Relaxed structures: HfSi2 on ZnS(110)

The contact is strained to fit the semiconductor's face, in one or more orientations, and the learned potential PET-MAD chose the terminations. DFT then relaxed each cell, with the semiconductor's middle held.

A periodic cell with two interfaces (Hf31S54Si48Zn48), relaxed in r2SCAN:
181
Lattice="7.6198 0 0 0 10.776 0 1.9477 -4.7345 40.9555" pbc="T T T"
Zn 1.905 2.694 0
Zn 5.715 2.694 0
S 0 4.041 0
S 3.81 4.041 0
Zn 1.905 8.082 0
Zn 5.715 8.082 0
S 0 9.429 0
S 3.81 9.429 0
Zn 3.81 0 1.905
Zn 7.62 0 1.905
S 1.905 1.347 1.905
S 5.715 1.347 1.905
Zn 3.81 5.388 1.905
Zn 7.62 5.388 1.905
S 1.905 6.735 1.905
S 5.715 6.735 1.905
Zn 1.905 2.694 3.81
Zn 5.715 2.694 3.81
S 3.81 4.041 3.81
S 7.62 4.041 3.81
Zn 1.905 8.082 3.81
Zn 5.715 8.082 3.81
S 3.81 9.429 3.81
S 7.62 9.429 3.81
Zn 3.81 0.121 5.627
Zn 7.62 0.12 5.634
S 1.91 6.638 5.675
S 5.711 6.638 5.674
S 1.905 1.447 5.78
S 5.716 1.447 5.78
Zn 3.81 5.287 5.772
Zn 7.62 5.301 5.766
Zn 1.909 8.132 7.434
Zn 5.712 8.132 7.434
S 3.81 9.41 7.372
S 7.62 9.389 7.361
S 3.811 4.019 7.79
S 7.62 4.029 7.78
Zn 1.899 2.631 7.865
Zn 5.723 2.63 7.865
Zn 7.621 -0.309 9.348
Zn 3.81 -0.195 9.314
Zn 3.812 5.788 9.285
Zn 7.621 5.771 9.307
S 1.898 7.074 9.464
S 5.726 7.074 9.464
S 1.855 1.024 9.607
S 5.765 1.022 9.606
S 3.812 9.395 11.389
S 7.623 9.389 11.47
S 3.812 5.726 11.65
S 3.81 2.42 11.684
S 7.622 5.57 11.667
Zn 7.622 2.233 12.306
Hf 1.879 7.591 12.312
Hf 5.743 7.589 12.314
Hf 2.067 0.492 12.404
Hf 5.555 0.496 12.404
Hf 2.025 4.052 12.604
Hf 5.6 4.051 12.602
Si 1.915 -1.346 14.46
Si 5.709 -1.343 14.457
Si 3.811 0.433 14.527
Si 7.62 0.46 14.453
Si 3.81 7.64 14.461
Si 7.623 7.625 14.468
Si 1.909 2.214 14.584
Si 5.711 2.213 14.586
Si 7.62 4.013 14.57
Si 3.813 4.061 14.64
Si 1.91 5.863 14.569
Si 5.714 5.86 14.57
Hf 3.812 -1.357 16.605
Hf 7.624 -1.348 16.583
Hf 7.623 5.847 16.642
Hf 3.812 2.222 16.701
Hf 7.622 2.217 16.653
Hf 3.812 5.863 16.665
Si 1.904 0.429 17.371
Si 5.721 0.429 17.376
Si 1.904 4.037 17.375
Si 5.721 4.037 17.38
Si 1.897 7.641 17.37
Si 5.725 7.641 17.371
Si 1.903 5.838 18.948
Si 1.904 -1.355 18.952
Si 5.721 -1.356 18.954
Si 1.909 2.233 18.955
Si 5.717 2.234 18.962
Si 5.721 5.839 18.951
Hf 3.813 0.433 19.69
Hf 7.622 0.44 19.688
Hf 3.812 4.039 19.684
Hf 7.623 4.031 19.684
Hf 3.812 7.629 19.681
Hf 7.622 7.631 19.697
Si 3.808 -1.356 21.814
Si 7.628 -1.356 21.815
Si 1.909 0.443 21.791
Si 5.719 0.437 21.789
Si 3.809 2.237 21.814
Si 7.628 2.237 21.812
Si 1.91 4.028 21.789
Si 5.714 4.034 21.792
Si 3.806 5.83 21.81
Si 7.629 5.829 21.812
Si 1.914 7.63 21.793
Si 5.712 7.629 21.795
Hf 1.919 -1.349 23.897
Hf 5.71 -1.35 23.895
Hf 1.917 2.233 23.894
Hf 5.716 2.238 23.888
Hf 1.92 5.825 23.889
Hf 5.715 5.825 23.897
Si 7.634 7.638 24.633
Si 3.823 0.439 24.705
Si 7.62 0.469 24.67
Si 3.817 4.04 24.715
Si 7.619 3.99 24.654
Si 3.803 7.624 24.722
Si 7.62 -1.358 26.245
Si 7.632 5.823 26.156
Si 3.862 2.24 26.313
Si 7.581 2.237 26.335
Si 3.839 -1.358 26.353
Si 3.831 5.834 26.368
Hf 5.753 0.43 26.814
Hf 5.756 4.062 26.85
Hf 5.736 7.631 26.758
Hf 1.894 0.428 26.931
Hf 1.884 4.02 26.934
Hf 1.889 7.623 27.024
Zn 7.18 6.098 28.625
S 2.101 2.22 28.783
S 1.909 -1.331 28.916
S 1.859 5.724 28.943
Zn 4.108 -2.746 29.028
Zn 7.213 -2.129 29.128
Hf 7.32 2.24 29.065
S 6.052 0.047 29.346
S 5.897 4.306 29.481
S 3.938 -3.4 31.325
Zn 1.927 6.21 31.304
S 7.567 -3.329 31.354
Zn 5.769 5.944 31.43
S 3.856 2.094 31.453
Zn 5.658 0.752 31.611
S 7.668 1.978 31.6
Zn 2.041 0.891 31.856
S 1.959 4.786 33.227
Zn 3.887 -2.106 33.28
Zn 7.621 -2.089 33.31
Zn 3.832 3.362 33.338
S 1.952 -0.794 33.361
S 5.745 -0.725 33.361
Zn 7.693 3.452 33.398
S 5.75 4.694 33.364
S 3.851 -3.391 35.233
S 7.665 -3.392 35.244
Zn 1.953 0.633 35.248
Zn 5.751 0.669 35.246
S 7.677 2.004 35.24
Zn 1.95 6.033 35.213
S 3.838 2.006 35.251
Zn 5.756 6.058 35.256
Zn 3.853 -2.041 37.146
Zn 7.662 -2.041 37.146
S 1.948 -0.694 37.146
S 5.758 -0.694 37.146
Zn 3.853 3.347 37.146
Zn 7.662 3.347 37.146
S 1.948 4.694 37.146
S 5.758 4.694 37.146
S 3.853 -3.388 39.051
S 7.662 -3.388 39.051
Zn 1.948 0.653 39.051
Zn 5.758 0.653 39.051
S 3.853 2 39.051
S 7.662 2 39.051
Zn 1.948 6.041 39.051
Zn 5.758 6.041 39.051

A periodic cell with two interfaces (Hf24S53Si37Zn47), relaxed in r2SCAN:
161
Lattice="7.6198 0 0 0 10.776 0 -1.901 5.1808 36.4675" pbc="T T T"
Zn 1.905 2.694 0
Zn 5.715 2.694 0
S 0 4.041 0
S 3.81 4.041 0
Zn 1.905 8.082 0
Zn 5.715 8.082 0
S 0 9.429 0
S 3.81 9.429 0
S 1.905 1.347 1.905
S 5.715 1.347 1.905
Zn 0 5.388 1.905
Zn 3.81 5.388 1.905
S 1.905 6.735 1.905
S 5.715 6.735 1.905
Zn 0 10.776 1.905
Zn 3.81 10.776 1.905
Zn 1.905 2.694 3.81
Zn 5.715 2.694 3.81
S 0 4.041 3.81
S 3.81 4.041 3.81
Zn 1.905 8.082 3.81
Zn 5.715 8.082 3.81
S 0 9.429 3.81
S 3.81 9.429 3.81
Zn 0 10.884 5.637
Zn 3.81 10.885 5.639
S 1.906 6.652 5.688
S 5.714 6.652 5.688
S 1.905 1.437 5.78
S 5.716 1.437 5.78
Zn 0 5.303 5.765
Zn 3.81 5.302 5.765
S 0 9.415 7.4
S 3.811 9.427 7.412
Zn 1.911 8.144 7.457
Zn 5.71 8.143 7.458
Zn 1.905 2.626 7.849
Zn 5.716 2.626 7.85
S 0.001 4.019 7.78
S 3.81 4.015 7.776
Zn 0.002 5.774 9.289
Zn 3.811 5.757 9.3
Zn 3.811 10.546 9.398
Zn 0 10.561 9.361
S 1.914 7.054 9.469
S 5.709 7.052 9.469
S 1.908 11.847 9.656
S 5.713 11.847 9.656
S 0.001 9.296 11.416
S 3.812 9.329 11.463
S 3.811 5.556 11.67
S 0.003 5.657 11.664
Si 0 2.212 12.166
Hf 1.917 7.514 12.348
Hf 5.708 7.513 12.347
Hf 1.792 11.072 12.449
Hf 5.833 11.072 12.448
Zn 3.812 2.137 12.501
Hf 1.845 4.044 12.629
Hf 5.778 4.045 12.631
Si 0.004 7.544 14.515
Si 3.812 7.538 14.502
Si 1.906 9.307 14.511
Si 5.721 9.306 14.513
Si 3.814 11.124 14.511
Si 1.885 2.12 14.586
Si 5.736 2.121 14.585
Si 3.813 3.931 14.614
Si 0.002 3.954 14.64
Si 1.893 5.78 14.607
Si 5.731 5.784 14.609
Si 0.003 11.112 14.551
Hf 0.003 9.315 16.645
Hf 3.812 9.33 16.625
Hf 0.001 5.768 16.701
Hf 3.813 5.752 16.677
Hf -0.003 12.902 16.702
Hf 3.814 12.895 16.669
Si 1.907 3.938 17.442
Si 5.712 7.549 17.442
Si 1.913 7.552 17.425
Si 1.905 11.102 17.429
Si 5.718 11.104 17.441
Si 5.717 3.938 17.451
Si 0 7.546 18.931
Si 3.817 7.543 18.936
Si 0 11.102 18.946
Si 3.815 11.098 18.933
Si -0.001 3.939 18.964
Si 3.816 3.945 18.956
Hf 1.91 5.763 19.679
Hf 5.719 5.758 19.748
Hf 1.907 9.32 19.716
Hf 5.718 9.327 19.722
Hf 1.909 12.89 19.659
Hf 5.716 12.894 19.717
Si 1.905 3.939 21.702
Si 5.716 3.917 21.831
Si 0.01 5.77 21.824
Si 3.81 5.773 21.828
Si -0.001 9.321 21.841
Si 3.815 9.322 21.84
Si 1.906 11.106 21.814
Si 0.006 12.871 21.788
Si 3.805 12.871 21.777
Si 1.908 7.552 21.868
Si 5.715 7.569 21.876
Si 5.718 11.114 21.873
Hf 0.193 3.862 23.804
Hf 3.621 3.863 23.803
Zn 5.718 5.789 24.007
Hf 0.073 7.607 24.004
Hf 3.743 7.607 24.003
Hf 0.115 11.113 23.956
Hf 3.701 11.111 23.955
Zn 5.716 12.786 24.437
S 1.907 5.598 24.695
S 1.909 12.982 24.714
S 5.72 9.341 24.895
S 1.908 9.337 25.023
S 5.715 4.008 25.473
S -0.059 6.858 26.886
S 3.873 6.858 26.886
S -0.046 11.671 26.851
S 3.862 11.669 26.852
Zn 1.907 5.62 27.08
Zn 5.718 10.33 27.087
Zn 1.907 10.462 27.145
Zn 5.717 5.542 27.279
Zn -0.004 13.242 28.626
Zn 3.819 13.241 28.625
S 1.908 14.647 28.64
Zn -0.003 7.91 28.941
Zn 3.819 7.911 28.94
S 5.717 14.616 28.852
S 1.908 9.189 29.03
S 5.718 9.193 29.051
Zn 1.908 5.097 30.686
S 0.013 12.003 30.687
S 3.803 12.002 30.687
Zn 5.718 5.156 30.773
S 0.016 6.47 30.769
S 3.8 6.47 30.769
Zn 1.908 10.654 30.812
Zn 5.718 10.678 30.811
Zn 0.004 7.875 32.658
Zn 3.814 7.875 32.658
S 1.909 9.222 32.658
S 5.719 9.222 32.658
Zn 0.004 13.263 32.658
Zn 3.814 13.263 32.658
S 1.909 14.61 32.658
S 5.719 14.61 32.658
Zn 1.909 5.181 34.563
Zn 5.719 5.181 34.563
S 0.004 6.528 34.563
S 3.814 6.528 34.563
Zn 1.909 10.569 34.563
Zn 5.719 10.569 34.563
S 0.004 11.916 34.563
S 3.814 11.916 34.563

A periodic cell with two interfaces (Hf24S56Si36Zn48), relaxed in r2SCAN:
164
Lattice="7.6198 0 0 0 10.776 0 1.0828 4.763 37.3962" pbc="T T T"
Zn 1.905 2.694 0
Zn 5.715 2.694 0
S 0 4.041 0
S 3.81 4.041 0
Zn 1.905 8.082 0
Zn 5.715 8.082 0
S 0 9.429 0
S 3.81 9.429 0
S 1.905 1.347 1.905
S 5.715 1.347 1.905
Zn 3.81 5.388 1.905
Zn 7.62 5.388 1.905
S 1.905 6.735 1.905
S 5.715 6.735 1.905
Zn 3.81 10.776 1.905
Zn 7.62 10.776 1.905
Zn 1.905 2.694 3.81
Zn 5.715 2.694 3.81
S 3.81 4.041 3.81
S 7.62 4.041 3.81
Zn 1.905 8.082 3.81
Zn 5.715 8.082 3.81
S 3.81 9.429 3.81
S 7.62 9.429 3.81
S 5.719 1.363 5.742
Zn 3.799 5.421 5.664
Zn 7.63 5.378 5.716
S 1.891 6.75 5.744
S 5.726 6.728 5.742
Zn 3.803 10.813 5.655
Zn 7.617 10.778 5.704
S 1.893 1.36 5.754
S 3.796 4.009 7.512
S 3.81 9.373 7.468
Zn 5.729 2.733 7.648
S 7.645 4.029 7.637
S 7.587 9.441 7.611
Zn 1.864 8.095 7.695
Zn 5.725 8.053 7.69
Zn 1.903 2.639 7.753
Zn 3.692 5.54 9.2
Zn 3.771 10.882 9.178
Zn 7.736 5.418 9.501
Zn 7.625 10.844 9.463
S 5.662 1.418 9.645
S 5.719 6.631 9.643
S 1.924 1.335 9.704
S 1.884 6.849 9.669
S 3.97 9.336 10.896
S 3.266 4.101 11.02
S 7.729 3.685 11.235
S 7.505 9.426 11.32
Hf 5.452 3.964 12.096
Hf 5.623 7.752 12.057
Hf 5.546 11.07 12.091
Hf 2.312 2.323 12.633
Hf 2.411 5.776 12.797
Hf 2.383 9.389 12.851
Si 7.972 11.255 13.324
Si 7.998 7.509 13.35
Si 0.417 4.075 13.473
Si 5.189 2.177 13.896
Si 5.229 5.829 13.875
Si 5.141 9.41 14.063
Si 3.587 11.224 14.233
Si 3.678 4.005 14.307
Si 3.662 7.594 14.267
Si 0.795 2.199 15.001
Si 0.728 9.406 14.98
Si 0.809 5.866 15.078
Hf 6.325 4.011 15.544
Hf 6.332 7.586 15.598
Hf 6.338 11.215 15.588
Hf 3.288 2.217 16.274
Hf 3.293 5.806 16.283
Hf 3.26 9.407 16.263
Si 1.232 3.996 16.834
Si 1.217 11.177 16.835
Si 1.229 7.618 16.864
Si 6.028 5.796 17.535
Si 6.009 12.992 17.536
Si 6.018 9.404 17.556
Si 4.497 4.012 17.885
Si 4.513 7.593 17.875
Si 4.501 11.198 17.867
Si 1.684 5.813 18.561
Si 1.685 9.406 18.565
Si 1.684 12.983 18.551
Hf 7.232 3.994 19.111
Hf 7.243 7.604 19.149
Hf 7.26 11.206 19.147
Hf 4.203 9.382 19.811
Hf 4.202 13.011 19.848
Hf 4.214 5.796 19.868
Si 2.1 3.986 20.347
Si 2.147 7.571 20.407
Si 2.158 11.238 20.405
Si 6.901 5.775 21.089
Si 6.93 9.413 21.179
Si 6.908 13.004 21.182
Si 5.363 11.168 21.405
Si 5.353 3.993 21.549
Si 5.431 7.628 21.482
Si 2.571 5.68 22.037
Si 2.531 9.429 21.963
Si 2.541 13.085 22.057
Hf 8.206 7.531 22.61
Hf 8.179 11.217 22.606
Hf 8.198 4.091 22.716
Hf 5.072 5.837 23.323
Hf 4.824 9.451 23.445
Hf 4.933 12.864 23.352
S 3.114 7.362 23.873
S 3.029 11.266 24.194
S 7.323 5.982 24.435
S 6.529 11.233 24.535
S 1.093 3.345 25.677
S 4.869 3.523 25.652
S 5.008 8.741 26.045
S 1.073 8.934 25.975
Zn 2.964 12.796 25.965
Zn 6.807 12.923 26.138
Zn 2.948 7.675 26.225
Zn 6.964 7.512 26.27
Zn 1.084 4.63 27.675
Zn 4.88 4.741 27.8
S 2.96 6.033 27.833
Zn 1.08 10.208 27.869
Zn 4.946 10.182 27.872
S 3.031 11.515 27.899
S 6.82 5.99 27.969
S 6.803 11.564 27.999
S 1.108 14.198 29.73
S 4.887 14.205 29.749
Zn 2.976 7.423 29.754
Zn 6.809 7.433 29.817
S 1.085 8.796 29.765
S 4.894 8.772 29.759
Zn 2.996 12.843 29.799
Zn 6.811 12.896 29.874
Zn 1.096 4.751 31.656
Zn 4.887 4.764 31.671
S 2.988 6.109 31.679
S 6.804 6.089 31.709
Zn 1.089 10.138 31.673
Zn 4.889 10.13 31.665
S 2.992 11.488 31.689
S 6.797 11.482 31.71
Zn 2.988 7.457 33.586
Zn 6.798 7.457 33.586
S 1.083 8.804 33.586
S 4.893 8.804 33.586
Zn 2.988 12.845 33.586
Zn 6.798 12.845 33.586
S 1.083 14.192 33.586
S 4.893 14.192 33.586
Zn 1.083 4.763 35.491
Zn 4.893 4.763 35.491
S 2.988 6.11 35.491
S 6.798 6.11 35.491
Zn 1.083 10.151 35.491
Zn 4.893 10.151 35.491
S 2.988 11.498 35.491
S 6.798 11.498 35.491
